Relaxed point defects in GeSb2Te4 (R3m)

Each is one defect in a periodic cell, named by the atoms that it adds and removes. Nearby atoms may have rearranged, and its site needn't be the most stable one. Unless it was free, the lattice is the bulk crystal's, which may come from another functional.

One Te vacancy (Ge7Sb14Te27, charge +2), relaxed in r2SCAN+rVV10:
48
Lattice="-10.6073 3.6745 0 -2.1215 11.0235 0 0 -4.8993 -13.9827" pbc="T T T"
Ge -6.356 -1.174 -13.952
Ge -10.619 6.147 -13.979
Ge -6.396 6.134 -13.963
Ge -2.122 6.102 -13.971
Ge -8.515 2.469 -13.937
Te -2.127 3.666 -12.565
Te -4.246 7.352 -12.572
Te -8.478 0.02 -12.526
Te -4.192 0.063 -12.533
Te -10.633 3.703 -12.537
Te -6.346 3.699 -12.534
Te -8.478 7.38 -12.54
Te -8.548 4.892 -9.751
Te -6.35 8.606 -9.768
Te -10.686 1.176 -9.734
Te -6.396 1.27 -9.741
Te -4.233 4.842 -9.732
Te -10.602 8.539 -9.718
Sb -8.545 2.428 -8.058
Sb -6.353 6.099 -8.121
Sb -8.466 9.823 -8.062
Sb -2.09 6.073 -8.031
Sb -2.129 -1.381 -7.881
Sb -4.383 2.482 -7.882
Sb -10.483 6.168 -7.843
Te -6.297 3.669 -6.099
Te -8.502 7.295 -6.041
Te -4.278 7.415 -6.047
Te -4.285 -0.032 -5.865
Te -10.572 3.645 -5.881
Te -2.117 3.69 -5.881
Te -10.61 11.035 -5.939
Sb -2.106 1.208 -3.989
Sb -10.639 8.591 -3.993
Sb -2.078 8.583 -3.953
Sb -6.376 1.154 -3.939
Sb -4.212 4.812 -3.809
Sb -8.537 4.893 -3.787
Sb -6.308 8.604 -3.841
Te -4.211 2.395 -2.153
Te -2.087 6.103 -2.161
Te -10.588 6.153 -2.161
Te -8.464 9.804 -2.173
Te -4.185 9.814 -2.16
Te -8.485 2.434 -2.116
Te -6.322 6.112 -2.104
Ge -2.158 3.701 -0.003
Ge -4.281 7.36 -0.025

One Te vacancy (Ge7Sb14Te27, charge -2), relaxed in r2SCAN+rVV10:
48
Lattice="-10.6073 3.6745 0 -2.1215 11.0235 0 0 -4.8993 -13.9827" pbc="T T T"
Te -2.103 -3.706 -12.656
Te -6.28 3.634 -12.699
Te -2.072 3.59 -12.68
Te -4.175 -0.077 -12.63
Te -8.459 0.02 -12.634
Te -10.521 3.642 -12.596
Te -8.473 7.36 -12.609
Te -10.592 1.186 -9.751
Te -8.42 4.873 -9.76
Te -6.34 1.196 -9.703
Te -2.087 1.202 -9.743
Te -4.201 4.861 -9.692
Te -10.576 8.576 -9.736
Te -6.344 8.55 -9.713
Sb -2.059 -1.253 -8.03
Sb -10.538 6.051 -8.025
Sb -2.082 6.106 -8.002
Sb -8.385 2.361 -7.904
Sb -4.131 2.511 -7.874
Sb -6.386 6.128 -7.89
Sb -8.446 9.804 -7.949
Te -10.577 3.68 -5.971
Te -6.326 3.66 -5.978
Te -2.005 3.701 -5.956
Te -4.198 -0.02 -5.92
Te -8.487 7.346 -5.938
Te -4.206 7.34 -5.936
Te -10.569 10.966 -5.938
Sb -6.339 1.14 -3.964
Sb -8.509 4.919 -3.963
Sb -6.42 8.566 -3.957
Sb -1.991 1.253 -3.945
Sb -4.039 4.929 -3.899
Sb -2.096 8.433 -3.807
Te -8.437 2.42 -2.187
Te -4.151 2.45 -2.196
Te -6.327 6.104 -2.208
Te -10.539 6.183 -2.244
Te -8.503 9.772 -2.233
Te -4.222 9.826 -2.173
Sb -2.069 6.127 -2.096
Ge -10.617 3.729 -0.201
Ge -4.016 7.138 -0.221
Ge -6.431 10.922 -0.166
Ge -2.088 3.617 -0.102
Ge -6.366 3.655 -0.081
Ge -8.414 7.326 -0.057
Ge -10.554 10.971 -0.071

One Te vacancy (Ge7Sb14Te27, charge -3, atomic moments summing to 0.6 μB), relaxed in r2SCAN+rVV10:
48
Lattice="-10.6073 3.6745 0 -2.1215 11.0235 0 0 -4.8993 -13.9827" pbc="T T T"
Te -2.089 -3.698 -12.66
Te -6.288 3.644 -12.698
Te -2.052 3.634 -12.666
Te -8.443 0.029 -12.648
Te -4.174 -0.035 -12.647
Te -10.546 3.652 -12.605
Te -8.45 7.362 -12.625
Te -10.595 1.186 -9.75
Te -8.449 4.867 -9.753
Te -6.348 1.193 -9.706
Te -2.108 1.203 -9.736
Te -4.219 4.868 -9.69
Te -6.355 8.546 -9.717
Te -10.582 8.564 -9.736
Sb -2.072 -1.266 -8.026
Sb -10.55 6.045 -8.007
Sb -2.083 6.098 -7.999
Sb -8.386 2.364 -7.902
Sb -4.138 2.505 -7.874
Sb -6.394 6.118 -7.889
Sb -8.455 9.796 -7.946
Te -10.575 3.672 -5.965
Te -6.33 3.661 -5.973
Te -4.201 -0.025 -5.921
Te -2.021 3.694 -5.949
Te -4.207 7.336 -5.943
Te -8.495 7.355 -5.93
Te -10.562 10.966 -5.946
Sb -6.336 1.136 -3.957
Sb -8.51 4.92 -3.959
Sb -1.987 1.235 -3.937
Sb -4.043 4.929 -3.87
Sb -6.42 8.563 -3.943
Sb -2.084 8.396 -3.805
Te -8.438 2.413 -2.183
Te -4.16 2.435 -2.194
Te -6.332 6.103 -2.19
Te -10.551 6.181 -2.248
Te -8.511 9.76 -2.244
Te -4.211 9.795 -2.166
Sb -2.006 6.065 -2.122
Ge -3.976 7.186 -0.273
Ge -10.599 3.735 -0.19
Ge -6.42 10.927 -0.178
Ge -2.09 3.638 -0.095
Ge -6.348 3.663 -0.088
Ge -8.412 7.355 -0.069
Ge -10.567 11 -0.065

One Sb vacancy (Ge7Sb13Te28, charge -3), relaxed in r2SCAN+rVV10:
48
Lattice="-10.6073 3.6745 0 -2.1215 11.0235 0 0 -4.8993 -13.9827" pbc="T T T"
Te -2.11 -3.653 -12.578
Te -8.464 0.012 -12.624
Te -4.225 0.029 -12.6
Te -10.599 3.701 -12.6
Te -6.366 3.706 -12.627
Te -2.11 3.723 -12.6
Te -8.471 7.374 -12.593
Te -10.632 1.213 -9.698
Te -6.398 1.204 -9.653
Te -2.143 1.22 -9.7
Te -8.519 4.885 -9.693
Te -4.281 4.875 -9.716
Te -10.637 8.552 -9.67
Te -6.402 8.574 -9.7
Sb -2.114 -1.26 -7.971
Sb -4.271 2.425 -7.959
Sb -6.372 6.109 -7.993
Sb -8.579 2.444 -7.856
Sb -2.096 6.027 -7.88
Sb -10.608 6.121 -7.917
Sb -8.426 9.858 -7.827
Te -4.188 0.032 -5.902
Te -2.105 3.627 -5.912
Te -10.662 3.698 -5.888
Te -6.365 3.679 -5.906
Te -8.48 7.337 -5.884
Te -4.246 7.349 -5.894
Te -10.613 11.029 -5.913
Sb -6.28 1.247 -3.904
Sb -4.23 4.788 -3.874
Sb -8.577 4.912 -3.879
Sb -10.619 8.494 -3.906
Sb -6.276 8.605 -3.873
Sb -2.199 8.63 -3.898
Te -4.148 2.379 -2.224
Te -10.668 6.081 -2.211
Te -8.45 9.796 -2.155
Te -4.233 9.899 -2.214
Te -8.474 2.442 -2.147
Te -6.344 6.116 -2.139
Te -2.111 6.106 -2.148
Ge -8.58 7.306 -0.165
Ge -6.3 3.667 -0.133
Ge -4.263 7.446 -0.131
Ge -6.383 11.043 -0.051
Ge -10.599 3.708 -0.042
Ge -2.157 3.717 -0.026
Ge -10.62 11.049 -0.037

One Ge vacancy (Ge6Sb14Te28, charge -2), relaxed in r2SCAN+rVV10:
48
Lattice="-10.6073 3.6745 0 -2.1215 11.0235 0 0 -4.8993 -13.9827" pbc="T T T"
Ge -2.189 -1.27 -13.908
Ge -6.458 -1.177 -13.93
Ge -8.463 2.394 -13.939
Ge -4.185 2.46 -13.918
Ge -10.718 6.11 -13.941
Ge -6.362 6.219 -13.925
Te -2.141 -3.664 -12.591
Te -8.525 -0.009 -12.602
Te -2.109 3.673 -12.58
Te -4.272 0.018 -12.52
Te -10.599 3.625 -12.541
Te -6.332 3.717 -12.54
Te -8.547 7.364 -12.544
Te -6.392 1.218 -9.779
Te -2.138 1.195 -9.75
Te -4.249 4.904 -9.782
Te -10.619 1.216 -9.737
Te -8.51 4.894 -9.739
Te -10.632 8.563 -9.748
Te -6.399 8.567 -9.748
Sb -2.108 -1.207 -7.978
Sb -8.457 2.427 -7.989
Sb -4.239 2.44 -8.033
Sb -10.593 6.116 -7.986
Sb -6.342 6.123 -8.009
Sb -2.111 6.127 -8.001
Sb -8.482 9.777 -8.022
Te -4.232 0.004 -5.913
Te -10.592 3.674 -5.918
Te -6.354 3.675 -5.925
Te -2.13 3.66 -5.93
Te -8.471 7.347 -5.915
Te -4.246 7.349 -5.916
Te -10.61 11.021 -5.947
Sb -2.12 1.215 -3.966
Sb -6.38 1.238 -3.906
Sb -8.462 4.904 -3.884
Sb -4.225 4.896 -3.924
Sb -10.575 8.542 -3.917
Sb -6.317 8.61 -3.885
Sb -2.105 8.555 -3.924
Te -4.209 2.444 -2.152
Te -10.573 6.131 -2.154
Te -8.476 2.44 -2.115
Te -6.318 6.126 -2.132
Te -2.084 6.118 -2.132
Te -8.443 9.803 -2.147
Te -4.158 9.831 -2.133

One interstitial Te atom (Ge7Sb14Te29, charge -2), loosely relaxed in r2SCAN+rVV10:
50
Lattice="-10.6073 3.6745 0 -2.1215 11.0235 0 0 -4.8993 -13.9827" pbc="T T T"
Ge -2.098 -1.171 -13.974
Te -8.341 7.444 -12.913
Te -8.361 0.09 -12.765
Te -2.049 -3.667 -12.57
Te -4.22 0.091 -12.57
Te -10.541 3.685 -12.589
Te -6.342 3.725 -12.596
Te -2.03 3.715 -12.546
Te -2.039 1.347 -9.76
Te -4.392 4.886 -9.757
Te -11.047 9.535 -9.814
Te -9.026 7.31 -9.748
Te -6.055 8.907 -9.661
Te -6.358 1.204 -9.572
Te -10.677 1.117 -9.474
Te -8.558 4.232 -9.51
Sb -6.635 6.129 -8.228
Sb -4.259 2.493 -7.963
Sb -8.507 9.642 -8
Sb -2.061 -1.008 -7.941
Sb -10.512 5.806 -7.883
Sb -2.44 6.057 -7.787
Sb -8.434 2.086 -7.661
Te -4.318 0.041 -5.872
Te -6.328 3.728 -5.898
Te -2.08 3.585 -5.836
Te -4.374 7.464 -5.848
Te -10.482 3.548 -5.673
Te -8.494 7.304 -5.743
Te -10.658 10.787 -5.721
Sb -6.318 1.224 -3.972
Sb -4.166 4.902 -3.965
Sb -6.374 8.572 -3.927
Sb -2.063 1.155 -3.849
Sb -8.443 4.854 -3.833
Sb -10.555 8.48 -3.818
Sb -2.076 8.496 -3.828
Te -4.169 2.448 -2.194
Te -8.477 2.404 -2.086
Te -2.098 6.065 -2.051
Te -6.278 6.195 -2.139
Te -4.201 9.788 -2.102
Te -8.488 9.853 -2.131
Te -10.582 6.038 -2.038
Ge -6.277 3.801 -0.226
Ge -10.555 3.687 -0.078
Ge -8.432 7.394 -0.14
Ge -10.6 11.012 -0.098
Ge -6.221 11.007 -0.136
Ge -4.194 7.394 -0.013

One interstitial Sb atom (Ge7Sb15Te28, charge +5), loosely relaxed in r2SCAN+rVV10:
50
Lattice="-10.6073 3.6745 0 -2.1215 11.0235 0 0 -4.8993 -13.9827" pbc="T T T"
Ge -1.936 -1.172 -13.911
Ge -4.166 2.503 -13.944
Ge -6.381 5.82 -13.943
Sb -5.082 -1.941 -13.494
Te -8.65 0.108 -12.59
Te -10.502 3.777 -12.554
Te -6.312 3.527 -12.481
Te -2.093 3.756 -12.512
Te -4.315 7.342 -12.518
Te -8.536 6.865 -12.38
Te -3.749 0.272 -12.2
Te -10.601 1.189 -9.692
Te -6.361 1.168 -9.692
Te -2.033 1.266 -9.671
Te -4.226 4.879 -9.744
Te -10.549 8.533 -9.683
Te -8.467 4.79 -9.591
Te -6.337 8.523 -9.644
Sb -2.091 -1.263 -7.987
Sb -4.179 2.485 -8.049
Sb -6.319 6.056 -7.993
Sb -2.083 6.099 -7.987
Sb -8.446 9.799 -7.959
Sb -8.418 2.338 -7.915
Sb -10.497 6.158 -7.895
Te -4.219 0.004 -5.861
Te -6.338 3.627 -5.869
Te -10.538 3.657 -5.851
Te -2.076 3.651 -5.874
Te -4.225 7.31 -5.904
Te -8.434 7.351 -5.893
Te -10.601 10.942 -5.894
Sb -6.386 1.213 -3.996
Sb -1.966 1.176 -3.963
Sb -4.196 4.847 -3.965
Sb -8.443 4.937 -4.035
Sb -2.198 8.48 -4.046
Sb -6.384 8.72 -4.015
Sb -10.594 8.538 -3.894
Te -4.178 2.35 -2.257
Te -8.488 2.465 -2.161
Te -2.077 6.076 -2.162
Te -4.181 9.754 -2.159
Te -10.541 6.124 -2.143
Te -6.28 6.142 -2.107
Te -8.422 9.811 -2.147
Ge -7.162 4.156 -0.567
Ge -8.498 7.459 -0.057
Ge -10.744 11.045 -0.096
Ge -2.287 11.044 -0.037

One interstitial Sb atom (Ge7Sb15Te28, charge +3), loosely relaxed in r2SCAN+rVV10:
50
Lattice="-10.6073 3.6745 0 -2.1215 11.0235 0 0 -4.8993 -13.9827" pbc="T T T"
Te -2.174 -3.718 -12.791
Te -4.246 0.076 -12.774
Te -10.538 3.71 -12.792
Te -6.349 3.671 -12.552
Te -2.105 3.724 -12.568
Te -8.429 -0.025 -12.547
Te -8.528 7.365 -12.539
Sb -2.089 -1.216 -11.228
Te -6.388 1.233 -9.697
Te -8.52 4.863 -9.701
Te -4.274 4.896 -9.686
Te -10.629 8.579 -9.673
Te -2.088 1.324 -9.554
Te -6.451 8.535 -9.556
Te -10.577 1.107 -9.548
Sb -8.448 2.467 -7.911
Sb -4.295 2.45 -7.934
Sb -6.376 6.036 -7.932
Sb -2.139 6.001 -7.878
Sb -10.491 6.17 -7.927
Sb -8.555 9.86 -7.931
Sb -2.107 -1.247 -7.65
Te -4.262 0.016 -5.874
Te -2.128 3.625 -5.867
Te -10.575 3.692 -5.864
Te -6.368 3.659 -5.896
Te -4.25 7.318 -5.866
Te -8.452 7.368 -5.87
Te -10.644 11.02 -5.878
Sb -10.608 8.539 -3.955
Sb -2.146 8.609 -3.955
Sb -6.434 1.159 -3.934
Sb -2.117 1.211 -3.912
Sb -4.215 4.86 -3.878
Sb -8.407 4.961 -3.916
Sb -6.353 8.596 -3.901
Te -4.271 2.415 -2.172
Te -8.467 2.467 -2.151
Te -10.557 6.119 -2.173
Te -2.093 6.14 -2.189
Te -6.313 6.15 -2.148
Te -8.473 9.788 -2.145
Te -4.203 9.808 -2.139
Ge -2.156 3.701 -0.445
Ge -6.442 3.6 -0.074
Ge -10.51 3.672 -0.057
Ge -8.365 7.237 -0.06
Ge -4.223 7.506 -0.083
Ge -6.575 10.967 -0.055
Ge -10.641 11.184 -0.084

One interstitial Sb atom (Ge7Sb15Te28, charge +4, atomic moments summing to 0.6 μB), relaxed in r2SCAN+rVV10:
50
Lattice="-10.6073 3.6745 0 -2.1215 11.0235 0 0 -4.8993 -13.9827" pbc="T T T"
Ge -4.199 2.533 -13.979
Ge -1.992 -1.19 -13.864
Ge -6.408 5.878 -13.859
Sb -5.01 -2.011 -13.491
Te -8.617 0.09 -12.604
Te -6.336 3.536 -12.489
Te -10.538 3.744 -12.542
Te -2.105 3.746 -12.521
Te -4.236 7.287 -12.447
Te -8.594 6.88 -12.266
Te -3.88 0.309 -12.243
Te -10.579 1.204 -9.699
Te -6.353 1.163 -9.669
Te -2.011 1.271 -9.659
Te -4.22 4.886 -9.746
Te -10.568 8.533 -9.683
Te -6.349 8.525 -9.673
Te -8.454 4.764 -9.604
Sb -2.078 -1.251 -8.012
Sb -4.161 2.48 -8.028
Sb -6.315 6.068 -8.008
Sb -2.072 6.114 -7.987
Sb -8.467 9.774 -7.961
Sb -8.405 2.335 -7.899
Sb -10.505 6.116 -7.903
Te -4.208 -0.002 -5.888
Te -6.34 3.64 -5.886
Te -10.525 3.653 -5.873
Te -2.068 3.659 -5.891
Te -8.428 7.341 -5.875
Te -4.219 7.348 -5.923
Te -10.603 10.939 -5.899
Sb -6.364 1.225 -4.028
Sb -1.989 1.193 -4.002
Sb -8.472 4.934 -4.029
Sb -4.189 4.868 -4
Sb -2.214 8.493 -4.016
Sb -6.388 8.704 -4.016
Sb -10.571 8.552 -3.873
Te -4.158 2.398 -2.376
Te -8.458 2.45 -2.154
Te -10.557 6.119 -2.151
Te -2.073 6.081 -2.151
Te -4.205 9.777 -2.167
Te -6.285 6.136 -2.112
Te -8.41 9.825 -2.142
Ge -7.095 4.125 -0.555
Ge -8.525 7.448 -0.066
Ge -10.724 11.042 -0.049
Ge -2.263 11.025 -0.021

One interstitial Sb atom (Ge7Sb15Te28, charge +2, atomic moments summing to 0.5 μB), relaxed in r2SCAN+rVV10:
50
Lattice="-10.6073 3.6745 0 -2.1215 11.0235 0 0 -4.8993 -13.9827" pbc="T T T"
Te -4.266 0.091 -12.814
Te -10.502 3.741 -12.813
Te -4.301 7.273 -12.811
Te -2.097 3.717 -12.583
Te -8.515 7.4 -12.551
Te -8.462 -0.014 -12.531
Te -6.348 3.662 -12.548
Sb -2.096 -1.232 -11.261
Te -6.386 1.221 -9.703
Te -8.512 4.864 -9.704
Te -4.282 4.891 -9.671
Te -10.641 8.591 -9.676
Te -2.075 1.33 -9.571
Te -6.423 8.55 -9.551
Te -10.619 1.122 -9.528
Sb -4.28 2.424 -7.919
Sb -8.443 2.457 -7.913
Sb -6.386 6.027 -7.93
Sb -2.15 5.985 -7.861
Sb -10.493 6.17 -7.923
Sb -8.555 9.847 -7.94
Sb -2.103 -1.261 -7.676
Te -4.27 0.014 -5.86
Te -2.127 3.624 -5.865
Te -10.57 3.688 -5.867
Te -6.361 3.656 -5.901
Te -4.253 7.321 -5.862
Te -8.456 7.362 -5.86
Te -10.643 11.017 -5.869
Sb -10.603 8.561 -3.95
Sb -2.138 8.595 -3.954
Sb -6.42 1.173 -3.946
Sb -2.112 1.215 -3.911
Sb -8.423 4.939 -3.906
Sb -4.235 4.861 -3.867
Sb -6.353 8.587 -3.89
Te -4.257 2.415 -2.166
Te -10.555 6.113 -2.177
Te -2.091 6.136 -2.182
Te -8.462 2.453 -2.136
Te -6.323 6.137 -2.133
Te -8.468 9.794 -2.149
Te -4.208 9.79 -2.135
Ge -2.144 3.708 -0.393
Ge -10.513 3.665 -0.071
Ge -6.458 3.656 -0.083
Ge -4.238 7.52 -0.101
Ge -6.579 10.96 -0.054
Ge -10.612 11.201 -0.096
Ge -8.358 7.25 -0.049

One interstitial Ge atom (Ge8Sb14Te28, charge +4), relaxed in r2SCAN+rVV10:
50
Lattice="-10.6073 3.6745 0 -2.1215 11.0235 0 0 -4.8993 -13.9827" pbc="T T T"
Ge -2.271 -1.192 -13.954
Ge -4.071 2.393 -13.964
Ge -6.261 6.306 -13.975
Ge -2.221 5.965 -13.943
Ge -9.391 1.874 -13.76
Te -6.109 3.817 -12.551
Te -2.073 -3.612 -12.488
Te -4.294 0.002 -12.493
Te -2.06 3.579 -12.467
Te -8.445 7.351 -12.518
Te -8.553 -0.238 -12.409
Te -10.757 3.679 -12.428
Te -4.218 4.923 -9.758
Te -6.361 8.593 -9.757
Te -10.565 1.202 -9.677
Te -6.379 1.235 -9.723
Te -2.119 1.203 -9.709
Te -8.463 4.863 -9.729
Te -10.598 8.525 -9.701
Sb -4.227 2.489 -8.06
Sb -6.297 6.187 -8.063
Sb -2.06 -1.239 -8.005
Sb -10.517 6.04 -8.005
Sb -2.018 6.119 -7.991
Sb -8.451 9.796 -8.011
Sb -8.43 2.444 -7.949
Te -4.213 0.027 -5.929
Te -2.06 3.647 -5.865
Te -10.584 3.663 -5.883
Te -6.346 3.745 -5.889
Te -8.441 7.361 -5.898
Te -4.191 7.351 -5.904
Te -10.556 11.005 -5.904
Sb -6.299 1.414 -4.069
Sb -6.258 8.596 -4.132
Sb -2.155 1.132 -3.968
Sb -3.985 4.914 -4.027
Sb -10.511 8.592 -3.96
Sb -8.474 4.904 -3.918
Sb -2.046 8.582 -3.885
Te -4.181 2.487 -2.191
Te -6.258 6.141 -2.175
Te -4.183 9.78 -2.165
Te -8.392 9.895 -2.178
Te -8.402 2.452 -2.149
Te -10.609 6.093 -2.097
Te -2.009 6.122 -2.138
Ge -7.473 7.934 -0.651
Ge -6.374 3.638 -0.013
Ge -10.555 11.034 -0.017

One interstitial Ge atom (Ge8Sb14Te28, charge +2), relaxed in r2SCAN+rVV10:
50
Lattice="-10.6073 3.6745 0 -2.1215 11.0235 0 0 -4.8993 -13.9827" pbc="T T T"
Te -2.166 -3.687 -12.724
Te -4.229 0.047 -12.71
Te -10.572 3.693 -12.711
Te -2.111 3.711 -12.564
Te -8.445 -0.011 -12.543
Te -6.356 3.673 -12.544
Te -8.517 7.364 -12.542
Ge -2.106 -1.215 -11.218
Te -6.385 1.231 -9.708
Te -8.515 4.873 -9.708
Te -4.269 4.895 -9.698
Te -10.629 8.577 -9.695
Te -10.608 1.147 -9.593
Te -2.092 1.27 -9.593
Te -6.414 8.554 -9.602
Sb -4.271 2.447 -7.953
Sb -8.526 9.837 -7.955
Sb -8.456 2.458 -7.931
Sb -2.129 6.04 -7.911
Sb -6.37 6.061 -7.95
Sb -10.517 6.16 -7.943
Sb -2.1 -1.238 -7.723
Te -4.26 0.014 -5.883
Te -2.128 3.643 -5.88
Te -10.576 3.692 -5.875
Te -6.365 3.663 -5.909
Te -4.248 7.322 -5.873
Te -8.461 7.359 -5.886
Te -10.633 11.019 -5.894
Sb -6.415 1.173 -3.928
Sb -2.119 1.212 -3.922
Sb -8.423 4.938 -3.915
Sb -4.223 4.868 -3.889
Sb -10.605 8.547 -3.949
Sb -6.352 8.59 -3.911
Sb -2.138 8.596 -3.947
Te -4.264 2.419 -2.167
Te -10.562 6.119 -2.171
Te -2.092 6.135 -2.18
Te -8.464 2.456 -2.148
Te -6.319 6.146 -2.148
Te -8.47 9.789 -2.144
Te -4.207 9.807 -2.142
Ge -2.15 3.695 -0.339
Ge -6.424 3.63 -0.053
Ge -4.237 7.452 -0.058
Ge -10.636 11.131 -0.061
Ge -10.55 3.681 -0.04
Ge -8.416 7.278 -0.04
Ge -6.527 10.982 -0.044

One interstitial Ge atom (Ge8Sb14Te28, charge +3, atomic moments summing to 0.6 μB), relaxed in r2SCAN+rVV10:
50
Lattice="-10.6073 3.6745 0 -2.1215 11.0235 0 0 -4.8993 -13.9827" pbc="T T T"
Ge -4.079 2.408 -13.968
Ge -2.266 -1.158 -13.947
Ge -2.187 5.973 -13.941
Ge -9.438 1.873 -13.716
Te -2.069 -3.598 -12.516
Te -4.306 0.013 -12.493
Te -2.056 3.584 -12.475
Te -6.103 3.838 -12.543
Te -8.433 7.348 -12.544
Te -8.537 -0.256 -12.375
Te -10.803 3.731 -12.384
Te -10.574 1.195 -9.678
Te -6.375 1.239 -9.716
Te -2.131 1.198 -9.711
Te -8.451 4.878 -9.727
Te -4.19 4.907 -9.75
Te -10.568 8.507 -9.692
Te -6.355 8.586 -9.747
Sb -6.29 6.168 -8.056
Sb -2.063 -1.242 -7.993
Sb -8.444 2.444 -7.954
Sb -4.218 2.485 -8.047
Sb -10.532 6.054 -7.996
Sb -2.006 6.102 -7.973
Sb -8.436 9.804 -7.989
Te -4.213 0.018 -5.924
Te -10.583 3.662 -5.894
Te -6.347 3.721 -5.901
Te -2.05 3.651 -5.892
Te -8.422 7.346 -5.904
Te -4.186 7.347 -5.921
Te -10.559 11.009 -5.927
Sb -6.299 1.385 -4.05
Sb -6.26 8.591 -4.108
Sb -2.126 1.167 -3.973
Sb -4.038 4.918 -4.024
Sb -10.522 8.579 -3.983
Sb -8.466 4.895 -3.929
Sb -2.053 8.581 -3.894
Te -4.181 2.492 -2.199
Te -6.244 6.126 -2.181
Te -2.022 6.117 -2.154
Te -4.179 9.792 -2.176
Te -8.395 9.885 -2.203
Te -8.415 2.444 -2.144
Te -10.601 6.099 -2.123
Ge -7.497 7.918 -0.618
Ge -6.385 3.649 -0.008
Ge -10.562 11.033 -0.018
Ge -6.254 11.203 -0.026

Sb in place of one Ge atom (Ge15Sb33Te64, charge +1), relaxed in r2SCAN+rVV10:
112
Lattice="-16.9718 0 0 -8.4859 -14.698 0 -8.4859 4.8993 13.9827" pbc="T T T"
Te -19.09 -13.456 1.335
Te -14.875 -13.453 1.335
Te -21.221 -9.764 1.335
Te -16.985 -9.776 1.339
Te -12.747 -9.764 1.335
Te -8.496 -9.759 1.338
Te -19.114 -6.11 1.335
Te -14.854 -6.112 1.336
Te -10.616 -6.101 1.336
Te -6.38 -6.1 1.337
Te -12.72 -2.439 1.336
Te -8.497 -2.43 1.336
Te -4.273 -2.434 1.333
Te -23.248 -13.399 1.387
Te -10.708 -13.397 1.387
Te -16.98 -2.535 1.386
Te -25.461 -12.263 4.358
Te -21.209 -12.262 4.372
Te -16.975 -12.263 4.366
Te -12.741 -12.262 4.369
Te -23.339 -8.59 4.359
Te -19.095 -8.591 4.365
Te -14.856 -8.591 4.363
Te -10.612 -8.591 4.359
Te -21.22 -4.915 4.358
Te -16.977 -4.917 4.361
Te -12.731 -4.916 4.358
Te -8.491 -4.914 4.358
Te -19.102 -1.244 4.36
Te -14.849 -1.244 4.36
Te -10.61 -1.24 4.36
Te -6.369 -1.24 4.358
Sb -16.973 -0.02 6.03
Sb -27.582 -11.036 6.055
Sb -23.335 -11.036 6.057
Sb -19.085 -11.039 6.068
Sb -14.859 -11.039 6.067
Sb -25.459 -7.366 6.054
Sb -21.217 -7.367 6.053
Sb -16.973 -7.376 6.06
Sb -12.729 -7.368 6.054
Sb -23.341 -3.697 6.056
Sb -19.102 -3.702 6.053
Sb -14.845 -3.703 6.053
Sb -10.606 -3.697 6.057
Sb -21.226 -0.024 6.056
Sb -12.72 -0.025 6.058
Sb -8.487 -0.023 6.053
Te -25.46 -9.796 8.082
Te -21.217 -9.794 8.086
Te -16.973 -9.794 8.087
Te -12.73 -9.795 8.085
Te -23.34 -6.122 8.082
Te -19.098 -6.124 8.086
Te -14.85 -6.124 8.086
Te -10.609 -6.123 8.082
Te -21.218 -2.45 8.084
Te -12.731 -2.451 8.084
Te -16.974 -2.442 8.084
Te -8.489 -2.449 8.083
Te -19.09 1.223 8.082
Te -14.86 1.223 8.082
Te -10.61 1.225 8.087
Te -6.367 1.225 8.086
Sb -16.976 -4.86 10.025
Sb -19.096 -1.217 10.048
Sb -14.857 -1.219 10.049
Sb -21.193 2.442 10.026
Sb -12.76 2.442 10.025
Sb -8.49 2.448 10.05
Sb -16.976 2.454 10.048
Sb -27.578 -8.564 10.057
Sb -23.344 -8.564 10.057
Sb -19.104 -8.561 10.056
Sb -14.845 -8.561 10.056
Sb -25.461 -4.893 10.057
Sb -21.224 -4.891 10.056
Sb -12.728 -4.893 10.056
Sb -23.342 -1.225 10.058
Sb -10.611 -1.226 10.058
Te -29.698 -7.346 11.784
Te -25.459 -7.346 11.786
Te -21.219 -7.345 11.784
Te -16.973 -7.317 11.771
Te -27.58 -3.675 11.788
Te -23.339 -3.674 11.788
Te -19.095 -3.67 11.777
Te -14.852 -3.671 11.778
Te -25.46 0 11.783
Te -21.214 0.001 11.778
Te -16.974 0.001 11.775
Te -12.734 0.001 11.778
Te -23.315 3.662 11.768
Te -19.092 3.674 11.777
Te -14.855 3.674 11.778
Te -10.635 3.661 11.766
Ge -29.664 -9.796 13.916
Ge -25.473 -9.784 13.921
Ge -21.279 -9.789 13.916
Ge -27.591 -6.098 13.928
Ge -23.359 -6.096 13.927
Ge -19.119 -6.047 13.917
Ge -14.856 -6.048 13.917
Ge -25.476 -2.429 13.927
Ge -21.224 -2.42 13.922
Ge -16.988 -2.414 13.924
Ge -12.754 -2.419 13.922
Ge -23.312 1.215 13.916
Ge -19.097 1.242 13.923
Ge -14.879 1.243 13.923
Ge -10.665 1.219 13.914
Sb -16.981 -9.774 13.962
